Relaxed point defects in Ba3AgTeClO6 (P21/m)

Each is one defect in a periodic cell, named by the atoms that it adds and removes. Nearby atoms may have rearranged, and its site needn't be the most stable one. Unless it was free, the lattice is the bulk crystal's, which may come from another functional.

O in place of one Cl atom (Ag8Ba24Cl7O49Te8, charge -1), loosely relaxed in r2SCAN:
96
Lattice="12.096 0 -0.0487 2.9683 0 12.3392 6.048 -11.9743 -0.0243" pbc="T T T"
Cl 15.094 -7.538 0.925
Cl 9.003 -7.472 0.983
Cl 2.957 -1.514 1.008
Cl 9.042 -1.446 0.952
O 12.198 -10.493 1.933
O 12.155 -4.461 1.93
O 6.076 -10.478 2.011
O 6.105 -4.528 1.954
Ba 15.06 -10.479 2.089
Ba 12.062 -7.493 2.102
Ba 8.983 -4.471 2.15
Ba 6.015 -1.488 2.131
Ba 8.978 -10.479 2.18
Ba 6.023 -7.498 2.179
Ba 2.936 -4.513 2.174
Ba 12.068 -1.491 2.153
O 10.695 -11.854 3.78
O 16.717 -11.855 3.828
O 10.693 -9.105 3.759
O 16.716 -9.107 3.832
O 4.634 -5.88 3.826
O 10.653 -5.855 3.754
O 4.607 -3.131 3.78
O 10.682 -3.105 3.799
Te 12.06 -10.477 3.89
Te 18.084 -10.48 3.926
O 13.427 -9.096 3.935
O 13.388 -5.886 3.915
Te 5.986 -4.49 3.908
Te 12.032 -4.495 3.885
O 7.34 -3.097 3.936
O 7.357 -11.858 4.008
O 13.431 -11.854 3.956
O 7.356 -9.1 4.011
O 7.369 -5.855 3.991
O 13.417 -3.129 3.968
Ag 15.086 -7.487 4.116
Ag 9.037 -1.497 4.145
Ag 9.035 -7.5 4.164
Ag 2.985 -1.488 4.185
O 11.926 -10.462 5.8
O 17.983 -10.482 5.838
O 5.868 -4.456 5.821
O 11.913 -4.528 5.798
Ba 12.131 -7.479 6.111
Ba 9.028 -4.563 6.136
Ba 15.076 -4.43 6.115
Ba 6.08 -1.51 6.129
Ba 9.076 -10.481 6.214
Ba 15.074 -10.478 6.177
Ba 5.973 -7.492 6.185
Ba 12.017 -1.5 6.161
O 15.14 -7.182 6.426
O 9.413 -7.486 6.453
O 9.091 -1.822 6.452
O 3.358 -1.498 6.476
O 7.703 -8.819 8.142
O 13.688 -8.771 8.124
O 13.822 -2.906 8.145
O 7.629 -0.226 8.133
O 13.746 -0.172 8.119
Ag 12.095 -10.483 8.208
Ag 18.125 -10.483 8.229
O 16.414 -8.836 8.158
O 7.778 -6.085 8.175
Ag 6.022 -4.523 8.193
Ag 12.065 -4.462 8.17
O 10.356 -0.148 8.175
Te 15.096 -7.442 8.331
Te 9.1 -7.498 8.354
Te 3.047 -1.492 8.377
Te 9.042 -1.546 8.354
O 16.504 -6.127 8.545
O 13.761 -6.047 8.486
O 7.713 -2.946 8.522
O 10.397 -8.919 8.572
O 10.488 -6.153 8.57
O 10.453 -2.855 8.58
O 4.437 -2.835 8.585
O 4.342 -0.068 8.597
Ba 18.138 -7.725 10.097
Ba 12.152 -7.539 10.132
Ba 12.088 -1.261 10.122
Ba 8.791 -10.481 10.21
Ba 15.413 -10.478 10.179
Ba 9.05 -4.562 10.192
Ba 15.098 -4.428 10.161
Ba 6.098 -1.449 10.155
O 15.05 -7.686 10.269
O 8.817 -7.493 10.299
O 14.862 -1.501 10.272
O 8.994 -1.286 10.289
O 18.092 -10.481 10.632
Cl 12.154 -10.482 11.333
Cl 6.037 -4.546 11.331
Cl 12.088 -4.443 11.306

O in place of one Ag atom (Ag7Ba24Cl8O49Te8, charge -1), loosely relaxed in r2SCAN:
96
Lattice="12.096 0 -0.0487 2.9683 0 12.3392 6.048 -11.9743 -0.0243" pbc="T T T"
Cl 15.076 -7.493 0.93
Cl 9.035 -7.441 0.908
Cl 2.924 -1.511 1.031
Cl 9.091 -1.465 0.97
O 12.186 -10.404 1.838
O 5.975 -10.602 1.994
O 6.15 -4.584 1.964
O 12.122 -4.383 1.963
Ba 6.044 -1.513 2.045
Ba 8.972 -10.475 2.077
Ba 12.078 -7.494 2.071
Ba 6 -7.426 2.121
Ba 15.084 -10.479 2.224
Ba 2.938 -4.49 2.197
Ba 9.018 -4.449 2.162
Ba 12.056 -1.47 2.237
O 10.663 -11.86 3.572
O 7.404 -9.056 3.733
O 10.656 -9.113 3.713
O 4.662 -3.088 3.701
O 13.362 -11.896 3.829
Te 12.021 -10.493 3.811
O 16.774 -9.042 3.789
O 10.685 -5.867 3.757
Te 18.136 -10.425 3.877
O 13.364 -9.096 3.945
O 13.416 -5.891 3.865
O 4.62 -5.837 3.874
Te 6.003 -4.464 3.917
Te 12.054 -4.497 3.915
O 7.394 -3.099 3.915
O 10.678 -3.122 3.94
O 7.416 -11.806 3.99
O 16.775 -11.805 4.042
Ag 9.047 -7.469 4.01
O 13.436 -3.138 4.026
O 7.361 -5.849 4.064
Ag 15.073 -7.525 4.155
Ag 9.032 -1.451 4.269
Ag 3.042 -1.448 4.266
O 11.788 -10.568 5.707
O 18.213 -10.234 5.759
O 11.975 -4.646 5.821
O 5.859 -4.379 5.821
Ba 8.947 -10.38 6.12
Ba 12.083 -7.554 6.088
Ba 6.078 -7.465 6.148
Ba 15.076 -4.576 6.122
Ba 9.062 -4.548 6.11
Ba 6.073 -1.449 6.118
Ba 12.146 -1.437 6.17
O 9.127 -7.432 6.363
Ba 15.584 -10.467 6.46
O 15.263 -7.526 6.501
O 3.383 -1.919 6.48
O 9.3 -1.23 6.599
Ag 12.133 -10.498 8.021
O 13.969 -0.169 7.96
O 17.423 -11.773 8.127
Ag 12.076 -4.424 8.145
O 7.769 -2.99 8.093
O 7.712 -8.826 8.242
Ag 5.984 -4.484 8.156
O 10.452 -8.823 8.301
Te 9.065 -7.463 8.282
O 7.681 -6.095 8.272
O 10.413 -6.055 8.332
O 13.739 -6.097 8.289
Te 3.127 -1.57 8.349
O 4.56 -0.268 8.33
O 13.694 -8.843 8.372
Te 15.088 -7.487 8.415
O 13.794 -2.891 8.371
O 16.467 -6.134 8.52
O 10.5 -2.725 8.502
Te 8.972 -1.553 8.458
O 7.589 -0.228 8.501
O 16.405 -8.875 8.591
O 4.399 -2.976 8.767
O 16.195 -11.915 8.904
Ba 8.975 -10.504 9.933
Ba 18.202 -7.562 10.028
Ba 12.235 -1.355 10.047
Ba 12.025 -7.446 10.055
Ba 9.035 -4.526 10.136
O 9.035 -7.459 10.237
Ba 15.058 -4.548 10.222
Ba 6.011 -1.504 10.24
O 15.019 -1.292 10.237
Ba 14.995 -10.245 10.422
O 14.908 -7.439 10.383
O 8.765 -1.781 10.378
Cl 11.921 -10.448 11.251
Cl 6.056 -4.551 11.349
Cl 12.035 -4.423 11.287
Cl 18.15 -10.443 11.359

O in place of one Ba atom (Ag8Ba23Cl8O49Te8, charge -2), loosely relaxed in r2SCAN:
96
Lattice="12.096 0 -0.0487 2.9683 0 12.3392 6.048 -11.9743 -0.0243" pbc="T T T"
Cl 15.048 -7.503 0.939
Cl 9.044 -7.503 1.032
Cl 2.975 -1.51 1.018
Cl 8.999 -1.521 1.002
O 12.138 -4.565 1.895
O 6.089 -4.48 1.908
O 12.185 -10.499 2.02
O 6.042 -10.521 2.054
Ba 6.008 -7.553 2.085
Ba 12.042 -1.421 2.091
Ba 8.968 -10.484 2.238
Ba 15.023 -10.496 2.208
Ba 12.055 -7.508 2.152
Ba 2.943 -4.491 2.156
Ba 8.999 -4.52 2.156
Ba 6.012 -1.484 2.17
O 10.666 -3.095 3.711
O 10.666 -11.87 3.821
O 10.674 -9.096 3.802
O 16.708 -9.085 3.83
O 4.625 -5.907 3.757
O 10.683 -5.859 3.801
Te 12.034 -4.475 3.843
O 4.634 -3.149 3.794
O 13.388 -3.077 3.807
O 16.705 -11.848 3.9
Te 18.076 -10.468 3.941
O 7.329 -9.068 3.944
O 7.349 -5.914 3.86
Te 5.996 -4.524 3.864
O 7.335 -11.856 4.043
Te 12.013 -10.488 3.973
O 13.394 -9.115 4.047
Ag 15.043 -7.491 4.032
O 13.426 -5.836 3.963
O 7.372 -3.147 3.954
O 13.382 -11.871 4.056
Ag 2.979 -1.477 4.205
Ag 9.012 -1.5 4.158
Ag 9.015 -7.56 4.41
O 17.995 -10.394 5.84
O 5.893 -4.574 5.775
O 11.954 -4.37 5.751
O 11.863 -10.471 5.881
Ba 5.838 -7.488 6.03
Ba 12.078 -1.541 6.037
Ba 15.091 -4.595 6.108
Ba 9.022 -4.32 6.127
Ba 15.038 -10.501 6.212
Ba 12.174 -7.508 6.156
Ba 6.004 -1.523 6.19
O 15.179 -7.584 6.414
O 3.291 -1.915 6.416
O 9.557 -6.908 6.496
O 9.314 -1.362 6.508
Ba 9.038 -10.523 6.586
O 7.719 -8.384 7.858
O 13.705 -0.523 7.986
Ag 12.119 -4.419 8.107
Ag 18.072 -10.72 8.171
Ag 6.085 -4.587 8.172
O 13.948 -3.213 8.245
O 7.681 -2.788 8.212
O 4.419 -0.307 8.247
O 13.716 -8.924 8.32
O 10.521 -8.616 8.278
O 13.8 -6.19 8.306
O 7.983 -5.747 8.285
Te 3.091 -1.712 8.323
O 7.696 -0.055 8.316
Ag 11.931 -10.482 8.363
O 16.444 -8.98 8.388
Te 15.132 -7.579 8.351
Te 9.293 -7.159 8.377
O 16.559 -6.268 8.378
Te 9.049 -1.449 8.424
O 4.533 -3.01 8.536
O 10.435 -2.79 8.548
O 10.389 -0.084 8.685
O 7.725 -9.558 8.768
O 10.679 -5.916 8.789
Ba 18.328 -7.719 10.041
Ba 15.186 -4.627 10.141
Ba 5.985 -1.462 10.148
Ba 12.296 -1.443 10.115
Ba 15.06 -10.476 10.247
Ba 12.17 -7.552 10.191
O 8.923 -7.299 10.247
O 15.027 -1.71 10.197
O 15.055 -7.57 10.31
Ba 9.097 -4.335 10.304
O 8.799 -1.513 10.368
Cl 6.088 -4.556 11.324
Cl 12.198 -4.479 11.346
Cl 12.102 -10.497 11.377
Cl 17.962 -10.545 11.427

O in place of one Ba atom (Ag8Ba23Cl8O49Te8, charge -4), loosely relaxed in r2SCAN:
96
Lattice="12.096 0 -0.0487 2.9683 0 12.3392 6.048 -11.9743 -0.0243" pbc="T T T"
Cl 9.056 -7.52 1.028
Cl 15.077 -7.472 0.956
Cl 3.032 -1.458 1.043
Cl 8.991 -1.502 0.959
O 12.142 -4.494 1.847
O 6.096 -4.454 1.888
O 6.178 -10.371 1.96
Ba 12.078 -1.514 1.972
O 12.043 -10.478 2.058
Ba 6.022 -7.545 2.063
Ba 12.04 -7.515 2.15
Ba 9.054 -4.528 2.126
Ba 3.021 -4.447 2.155
Ba 5.992 -1.475 2.197
Ba 8.951 -10.478 2.273
Ba 14.873 -10.464 2.263
O 16.682 -11.893 3.49
O 16.663 -9.115 3.708
O 10.714 -3.084 3.74
O 13.447 -3.068 3.747
O 10.608 -11.892 3.848
Te 18.007 -10.513 3.821
O 10.602 -9.066 3.837
O 4.667 -5.912 3.753
O 7.392 -5.938 3.751
O 10.749 -5.843 3.757
O 13.49 -5.832 3.849
Te 6.048 -4.531 3.846
Te 12.097 -4.462 3.812
O 4.703 -3.151 3.824
O 7.235 -11.928 3.897
O 7.446 -3.164 3.916
O 13.314 -11.847 4.041
Te 11.907 -10.475 4.009
O 13.306 -9.096 4.038
Ag 15.048 -7.516 4.024
Ag 9.018 -1.451 4.046
O 7.236 -9.13 4.124
Ag 8.943 -7.627 4.583
Ag 2.842 -1.271 4.713
O 17.599 -10.695 5.679
O 12.082 -4.398 5.721
O 6.034 -4.646 5.753
O 11.861 -10.474 5.908
Ba 5.853 -7.449 6.038
Ba 11.888 -1.538 6.028
Ba 15.11 -4.736 6.064
Ba 9.067 -4.229 6.103
Ba 14.863 -10.47 6.21
Ba 12.159 -7.434 6.164
Ba 6.112 -1.52 6.181
O 15.194 -7.655 6.387
O 9.678 -6.714 6.438
O 9.136 -1.297 6.402
O 3.639 -2.256 6.47
Ba 8.934 -10.461 7.203
O 7.755 -8.095 7.75
O 13.808 -0.865 7.734
Ag 18.072 -10.463 7.751
O 10.505 -8.529 8.236
O 13.736 -6.247 8.213
Ag 6.134 -4.687 8.228
Ag 12.186 -4.267 8.217
O 14.206 -3.502 8.227
O 7.653 -2.703 8.211
O 13.664 -8.937 8.267
Te 15.09 -7.589 8.337
Te 9.253 -7.04 8.288
O 16.495 -6.275 8.338
O 8.158 -5.465 8.262
O 10.398 -2.749 8.311
Te 3.205 -1.927 8.321
O 4.457 -0.439 8.268
O 7.636 -0.016 8.296
Ag 11.869 -10.473 8.353
O 16.366 -9.004 8.444
Te 9.037 -1.391 8.353
O 10.348 -0.014 8.487
O 10.734 -5.866 8.738
O 4.673 -3.109 8.777
O 19.424 -10.446 9.373
Ba 18.555 -8.179 10.02
Ba 14.869 -10.48 10.149
Ba 12.529 -0.731 10.064
Ba 12.103 -7.492 10.156
O 8.965 -7.206 10.185
Ba 15.263 -4.74 10.235
O 15.003 -1.762 10.169
Ba 6.063 -1.486 10.177
O 14.917 -7.549 10.287
Ba 9.224 -4.241 10.267
O 8.862 -1.455 10.302
Cl 11.956 -10.475 11.346
Cl 6.22 -4.519 11.4
Cl 12.274 -4.47 11.379
Cl 17.322 -10.444 11.746

O in place of one Te atom (Ag8Ba24Cl8O49Te7, charge -2, atomic moments summing to 1.8 μB), loosely relaxed in r2SCAN:
96
Lattice="12.096 0 -0.0487 2.9683 0 12.3392 6.048 -11.9743 -0.0243" pbc="T T T"
Cl 15.032 -7.506 0.858
Cl 8.992 -1.474 0.882
Cl 9.033 -7.475 0.96
Cl 2.996 -1.507 0.973
O 6.156 -10.481 1.13
O 12.191 -4.697 1.936
O 12.26 -10.444 1.988
O 6.224 -4.248 1.955
Ba 12.059 -7.553 2.066
Ba 2.921 -4.487 2.104
Ba 9.005 -4.481 2.093
Ba 6.022 -1.431 2.105
Ba 12.031 -1.018 2.249
Ba 8.704 -10.491 2.301
Ba 15.198 -10.485 2.286
Ba 5.997 -7.973 2.261
O 4.67 -5.862 3.594
O 10.655 -11.85 3.743
O 10.719 -3.137 3.714
O 10.649 -9.073 3.768
O 10.625 -5.89 3.816
O 4.614 -3.111 3.815
Te 12.009 -10.468 3.91
O 7.425 -5.829 3.928
Te 6.005 -4.491 3.864
Te 12.044 -4.527 3.864
O 13.482 -3.227 3.939
O 13.37 -11.853 4.049
O 16.428 -8.878 3.99
Ag 15.017 -7.377 4.013
O 13.364 -5.967 4.01
Ag 8.952 -1.59 4.032
O 10.401 -0.08 4.01
O 13.378 -9.088 4.072
O 7.633 -8.849 4.15
Ag 9.092 -7.419 4.12
O 7.354 -3.096 4.134
Ag 3.066 -1.588 4.146
O 1.577 -0.16 4.146
O 18.115 -10.434 4.592
O 11.786 -10.49 5.821
O 5.769 -4.63 5.765
O 11.892 -4.496 5.781
O 18.088 -10.469 5.937
Ba 15.203 -10.481 5.961
Ba 5.98 -7.554 6.022
Ba 12.028 -1.409 5.962
Ba 8.935 -10.492 6.131
Ba 12.129 -7.509 6.117
Ba 9.065 -4.523 6.149
Ba 15.071 -4.442 6.143
Ba 6.087 -1.445 6.139
O 15.119 -7.257 6.397
O 9.062 -1.702 6.423
O 9.413 -7.557 6.518
O 3.367 -1.447 6.547
Ag 11.979 -10.462 8.134
Ag 6.028 -4.472 8.077
Ag 12.07 -4.488 8.111
O 13.667 -0.216 8.148
O 7.605 -8.757 8.175
O 13.728 -8.821 8.193
O 16.487 -8.83 8.182
O 7.81 -6.037 8.179
O 13.855 -2.938 8.181
O 7.678 -0.141 8.22
O 10.441 -0.14 8.203
Te 15.114 -7.448 8.297
Te 9.061 -1.517 8.319
Ag 18.219 -10.477 8.406
Te 9.073 -7.517 8.407
O 13.74 -6.08 8.44
Te 3.031 -1.462 8.438
O 16.464 -6.058 8.452
O 7.683 -2.883 8.467
O 10.404 -2.915 8.471
O 10.49 -6.183 8.596
O 4.441 -2.802 8.633
O 10.343 -8.926 8.755
O 4.311 -0.055 8.76
Ba 15.098 -10.47 9.968
Ba 18.134 -7.465 10.015
Ba 12.088 -1.508 10.033
Ba 12.172 -7.521 10.14
Ba 15.102 -4.429 10.149
O 15.104 -7.62 10.244
Ba 9.043 -4.551 10.164
Ba 6.124 -1.454 10.166
O 8.753 -7.424 10.333
O 14.815 -1.53 10.316
O 9.057 -1.348 10.264
Ba 9.126 -10.485 10.754
Cl 18.018 -10.473 11.244
Cl 6.043 -4.49 11.288
Cl 12.095 -4.491 11.269
Cl 12.303 -10.473 11.386

O in place of one Te atom (Ag8Ba24Cl8O49Te7, charge -4, atomic moments summing to 1.9 μB), loosely relaxed in r2SCAN:
96
Lattice="12.096 0 -0.0487 2.9683 0 12.3392 6.048 -11.9743 -0.0243" pbc="T T T"
Cl 15.029 -7.471 0.786
Cl 8.908 -1.461 0.831
Cl 9.043 -7.428 0.87
Cl 3.001 -1.536 0.949
O 6.151 -10.403 0.984
O 12.499 -4.87 1.913
O 12.257 -10.474 1.974
Ba 12.068 -7.602 2.041
O 6.057 -4.239 1.953
Ba 3.038 -4.475 2.114
Ba 8.934 -4.418 2.069
Ba 5.991 -1.371 2.102
Ba 11.99 -0.855 2.059
Ba 5.958 -7.963 2.159
Ba 8.678 -10.448 2.255
Ba 15.128 -10.446 2.277
O 10.938 -3.113 3.397
O 10.565 -5.826 3.541
O 10.58 -11.818 3.699
O 10.646 -9.072 3.734
O 16.418 -8.833 3.797
Te 12.07 -4.613 3.786
Te 11.96 -10.489 3.92
O 4.631 -5.725 3.853
O 7.387 -5.729 3.914
Te 6.007 -4.382 3.898
O 4.66 -2.97 3.921
O 10.412 -0.031 3.884
O 7.579 -8.801 3.955
Ag 9.088 -7.366 4.004
Ag 14.938 -7.369 3.96
O 7.39 -3.01 3.978
Ag 8.999 -1.57 4.016
O 1.446 -0.123 3.966
O 13.272 -11.898 4.084
O 13.35 -9.168 4.102
O 13.615 -3.481 4.079
Ag 2.976 -1.556 4.11
O 13.17 -6.162 4.195
O 18.108 -9.96 5.719
O 11.604 -4.462 5.655
Ba 12.024 -1.612 5.681
O 11.638 -10.491 5.821
O 5.949 -4.407 5.828
Ba 15.462 -10.475 5.853
Ba 6.012 -7.413 5.863
Ba 8.723 -10.437 5.952
Ba 12.055 -7.661 6.138
Ba 8.945 -4.51 6.187
Ba 15.188 -4.476 6.153
Ba 6.005 -1.413 6.163
O 15.196 -7.348 6.393
O 18.145 -11.118 6.452
O 9.304 -7.371 6.481
O 9.169 -1.599 6.462
O 3.14 -1.187 6.621
Ag 12.1 -4.503 7.913
Ag 12.017 -10.532 8.098
O 13.714 -8.829 8.219
O 7.642 -8.745 8.166
Ag 6.034 -4.512 8.175
O 13.788 -2.834 8.233
O 16.474 -8.876 8.279
Te 15.122 -7.483 8.286
O 7.789 -6.024 8.32
O 4.422 -2.858 8.347
O 7.678 -0.197 8.318
Te 9.087 -7.489 8.382
O 13.765 -6.076 8.355
O 16.487 -6.096 8.424
O 7.709 -2.938 8.351
Te 9.075 -1.552 8.367
O 10.422 -2.955 8.49
Te 3.068 -1.447 8.515
O 10.423 -0.18 8.49
Ag 18.228 -10.488 8.557
O 10.426 -8.861 8.554
O 10.48 -6.13 8.608
O 4.454 -0.139 8.84
O 13.847 -0.078 8.776
Ba 15.066 -10.492 9.999
Ba 18.164 -7.48 9.983
Ba 12.171 -7.511 10.095
Ba 15.124 -4.479 10.125
Ba 12.114 -1.582 10.06
O 15.063 -7.568 10.242
Ba 9.082 -4.519 10.193
Ba 6.119 -1.566 10.178
O 8.857 -7.522 10.33
O 8.966 -1.565 10.333
O 15.124 -1.825 10.392
Ba 9.155 -10.404 10.634
Cl 18.013 -10.46 11.254
Cl 6.059 -4.537 11.292
Cl 12.146 -4.525 11.265
Cl 12.287 -10.492 11.363

O in place of one Te atom (Ag8Ba24Cl8O49Te7, charge -1, atomic moments summing to 0.9 μB), loosely relaxed in r2SCAN:
96
Lattice="12.096 0 -0.0487 2.9683 0 12.3392 6.048 -11.9743 -0.0243" pbc="T T T"
Cl 15.005 -7.51 0.882
Cl 8.935 -1.475 0.912
Cl 9.053 -7.474 0.959
Cl 2.961 -1.479 1.047
O 6.226 -10.508 1.127
O 12.171 -10.457 2.011
O 12.16 -4.724 1.951
O 6.225 -4.207 1.985
Ba 12.053 -7.514 2.099
Ba 2.923 -4.472 2.113
Ba 9.001 -4.497 2.091
Ba 8.761 -10.447 2.249
Ba 5.996 -8.008 2.225
Ba 5.957 -1.45 2.168
Ba 11.982 -1.017 2.215
Ba 15.107 -10.477 2.256
O 4.689 -5.919 3.527
O 10.669 -3.132 3.68
O 10.599 -11.824 3.826
O 10.65 -9.039 3.818
O 13.423 -3.091 3.82
Te 11.988 -10.454 3.934
O 10.685 -5.884 3.92
O 7.443 -5.842 3.886
Te 5.996 -4.524 3.881
Te 12.052 -4.468 3.865
O 4.588 -3.172 3.899
O 13.342 -11.856 4.042
O 13.38 -9.072 4.032
O 16.421 -8.917 3.971
Ag 15.058 -7.382 4.018
Ag 8.919 -1.599 4.048
O 10.327 -0.097 3.972
O 7.652 -8.838 4.129
Ag 9.087 -7.395 4.125
O 13.446 -5.856 4.053
O 7.465 -11.952 4.249
O 7.33 -3.117 4.22
Ag 2.978 -1.519 4.199
O 18.397 -10.707 4.467
O 18.178 -10.595 5.8
O 11.832 -10.45 5.841
O 5.772 -4.772 5.767
O 11.954 -4.339 5.775
Ba 15.224 -10.49 5.975
Ba 5.994 -7.594 6.027
Ba 12.146 -7.487 6.114
Ba 15.08 -4.457 6.147
Ba 11.957 -1.482 6.077
Ba 8.996 -10.433 6.221
Ba 9.05 -4.507 6.151
Ba 6.061 -1.432 6.171
O 15.119 -7.301 6.361
O 9.051 -1.659 6.411
O 9.412 -7.549 6.517
O 3.324 -1.48 6.529
O 16.502 -8.847 8.149
Ag 6.03 -4.467 8.06
Ag 12.071 -4.512 8.118
Ag 12.005 -10.45 8.166
O 13.742 -8.835 8.189
O 7.592 -8.733 8.175
O 7.829 -6.011 8.182
O 13.836 -2.945 8.212
O 13.652 -0.223 8.157
O 7.67 -0.141 8.242
O 10.436 -0.133 8.202
Te 15.128 -7.465 8.265
Te 9.055 -1.51 8.317
Ag 18.223 -10.475 8.352
Te 9.073 -7.5 8.411
O 13.754 -6.097 8.397
O 16.477 -6.074 8.399
O 7.684 -2.879 8.446
O 10.418 -2.896 8.413
Te 3.017 -1.47 8.431
O 10.514 -6.193 8.591
O 4.433 -2.805 8.616
O 10.321 -8.94 8.739
O 4.311 -0.059 8.692
Ba 15.129 -10.472 9.959
Ba 18.131 -7.461 10.017
Ba 12.192 -7.529 10.131
Ba 15.112 -4.462 10.128
Ba 12.076 -1.508 10.055
O 15.135 -7.615 10.211
Ba 9.056 -4.53 10.154
Ba 6.115 -1.458 10.175
O 8.759 -7.411 10.334
O 14.835 -1.507 10.314
O 9.075 -1.375 10.258
Ba 9.143 -10.511 10.762
Cl 18.027 -10.473 11.245
Cl 6.056 -4.486 11.292
Cl 12.11 -4.494 11.263
Cl 12.328 -10.475 11.359

O in place of one Te atom (Ag8Ba24Cl8O49Te7, charge -3, atomic moments summing to 0.9 μB), loosely relaxed in r2SCAN:
96
Lattice="12.096 0 -0.0487 2.9683 0 12.3392 6.048 -11.9743 -0.0243" pbc="T T T"
Cl 15.033 -7.475 0.821
Cl 9.043 -7.443 0.876
Cl 8.925 -1.476 0.856
O 6.161 -10.437 1.023
Cl 2.998 -1.532 0.962
O 12.427 -4.799 1.921
O 12.206 -10.484 1.968
Ba 12.065 -7.579 2.034
O 6.037 -4.242 1.96
Ba 3.01 -4.479 2.118
Ba 8.947 -4.443 2.074
Ba 5.991 -1.385 2.092
Ba 12.006 -0.912 2.088
Ba 8.688 -10.459 2.234
Ba 5.968 -7.961 2.168
Ba 15.147 -10.462 2.271
O 10.862 -3.115 3.495
O 10.595 -5.851 3.609
O 10.582 -11.842 3.734
O 10.638 -9.068 3.744
O 16.44 -8.856 3.832
O 4.615 -5.743 3.849
Te 12.068 -4.583 3.809
Te 11.966 -10.484 3.908
O 7.38 -5.762 3.89
Te 6.002 -4.399 3.898
O 4.648 -2.98 3.936
O 10.428 -0.045 3.914
O 13.354 -9.135 4.042
O 7.601 -8.802 3.965
Ag 9.086 -7.373 4.002
Ag 14.971 -7.4 3.971
O 13.582 -3.369 4.048
O 7.393 -3.028 3.974
Ag 8.993 -1.559 4.026
O 1.478 -0.145 4.006
O 13.298 -11.888 4.053
Ag 2.996 -1.544 4.115
O 13.266 -6.079 4.156
O 18.088 -9.956 5.703
O 11.686 -4.477 5.694
O 11.698 -10.472 5.81
O 5.959 -4.437 5.821
Ba 12.03 -1.628 5.782
Ba 15.434 -10.487 5.892
Ba 6.016 -7.393 5.916
Ba 8.762 -10.41 5.991
Ba 12.067 -7.618 6.118
Ba 15.164 -4.487 6.144
Ba 8.969 -4.505 6.189
Ba 6.01 -1.422 6.171
O 18.174 -11.096 6.433
O 15.19 -7.36 6.378
O 9.168 -1.6 6.45
O 9.297 -7.371 6.467
O 3.134 -1.169 6.595
Ag 12.095 -4.505 7.989
Ag 12.015 -10.524 8.102
O 7.621 -8.739 8.142
O 13.712 -8.831 8.208
Ag 6.029 -4.504 8.178
O 13.77 -2.814 8.193
O 16.472 -8.884 8.267
Te 15.122 -7.487 8.275
O 13.767 -6.079 8.333
O 7.781 -6.024 8.307
O 4.404 -2.858 8.309
O 7.703 -2.932 8.339
O 7.679 -0.191 8.3
Te 9.075 -7.492 8.371
O 16.491 -6.104 8.398
Te 9.071 -1.548 8.358
Ag 18.226 -10.489 8.549
O 10.408 -8.871 8.531
O 10.419 -2.951 8.476
Te 3.06 -1.441 8.49
O 10.425 -0.179 8.466
O 10.47 -6.137 8.592
O 4.452 -0.14 8.814
O 13.84 -0.069 8.755
Ba 15.069 -10.496 9.998
Ba 18.156 -7.481 9.989
Ba 12.161 -7.515 10.083
Ba 15.121 -4.481 10.107
Ba 12.111 -1.575 10.062
O 15.064 -7.567 10.228
Ba 9.073 -4.521 10.185
Ba 6.108 -1.564 10.17
O 8.847 -7.533 10.317
O 8.963 -1.556 10.32
O 15.113 -1.826 10.363
Ba 9.148 -10.42 10.641
Cl 12.281 -10.497 11.347
Cl 18.008 -10.464 11.252
Cl 6.045 -4.534 11.294
Cl 12.14 -4.526 11.261

O in place of one Te atom (Ag8Ba24Cl8O49Te7, charge -5, atomic moments summing to 0.9 μB), loosely relaxed in r2SCAN:
96
Lattice="12.096 0 -0.0487 2.9683 0 12.3392 6.048 -11.9743 -0.0243" pbc="T T T"
Cl 15.032 -7.469 0.743
Cl 9.042 -7.406 0.847
Cl 8.889 -1.44 0.773
O 6.168 -10.354 0.93
Cl 3.001 -1.543 0.929
O 12.569 -4.923 1.907
O 12.245 -10.471 1.969
Ba 12.078 -7.617 2.028
O 6.068 -4.244 1.956
Ba 11.975 -0.8 1.98
Ba 5.951 -7.956 2.143
Ba 3.081 -4.489 2.123
Ba 8.934 -4.372 2.063
Ba 5.98 -1.361 2.102
Ba 8.685 -10.441 2.237
Ba 15.107 -10.417 2.289
O 11.028 -3.099 3.299
O 10.545 -5.793 3.481
O 10.549 -11.796 3.672
O 10.646 -9.057 3.722
O 16.403 -8.765 3.769
Te 12.083 -4.629 3.767
O 10.412 -0.027 3.83
Te 11.941 -10.496 3.923
O 7.596 -8.78 3.931
O 4.661 -5.707 3.882
O 7.415 -5.71 3.929
Te 6.03 -4.371 3.908
O 4.695 -2.951 3.925
O 1.444 -0.14 3.892
Ag 9.101 -7.35 3.984
Ag 14.902 -7.327 3.975
O 7.413 -3.002 3.958
Ag 9.002 -1.557 4.011
O 13.227 -11.923 4.078
O 13.343 -9.199 4.114
O 13.671 -3.585 4.11
Ag 2.965 -1.583 4.101
O 13.077 -6.235 4.218
O 11.546 -4.429 5.613
Ba 12.013 -1.556 5.603
O 18.106 -9.981 5.697
O 11.594 -10.504 5.819
Ba 5.998 -7.477 5.83
O 5.984 -4.357 5.837
Ba 8.604 -10.491 5.942
Ba 15.583 -10.477 5.861
Ba 12.037 -7.722 6.157
Ba 8.925 -4.504 6.204
Ba 15.231 -4.454 6.195
Ba 6.003 -1.404 6.173
O 15.186 -7.322 6.416
O 18.145 -11.174 6.525
O 9.29 -7.358 6.483
O 9.138 -1.61 6.479
O 3.13 -1.237 6.644
Ag 12.107 -4.492 7.833
Ag 12.015 -10.541 8.084
O 13.699 -8.812 8.242
O 7.667 -8.743 8.212
Ag 6.035 -4.54 8.177
O 16.458 -8.846 8.308
Te 15.106 -7.461 8.307
O 13.814 -2.87 8.311
Te 9.1 -7.477 8.387
O 13.751 -6.059 8.387
O 7.801 -6.015 8.36
O 7.696 -2.961 8.362
O 4.44 -2.87 8.373
Te 9.057 -1.574 8.384
O 7.65 -0.226 8.36
O 16.469 -6.074 8.461
O 10.411 -2.976 8.497
Te 3.083 -1.467 8.543
O 10.381 -0.2 8.531
Ag 18.233 -10.467 8.611
O 10.449 -8.843 8.55
O 10.492 -6.116 8.599
O 4.472 -0.152 8.84
O 13.874 -0.103 8.81
Ba 15.063 -10.485 9.984
Ba 18.167 -7.482 9.97
Ba 12.104 -1.575 10.027
Ba 12.163 -7.496 10.104
Ba 9.088 -4.519 10.209
Ba 15.123 -4.484 10.163
Ba 6.114 -1.581 10.2
O 15.043 -7.554 10.267
O 8.901 -7.512 10.345
O 15.183 -1.831 10.432
O 8.944 -1.619 10.357
Ba 9.154 -10.392 10.595
Cl 17.981 -10.455 11.265
Cl 6.081 -4.544 11.303
Cl 12.136 -4.51 11.267
Cl 12.28 -10.49 11.362
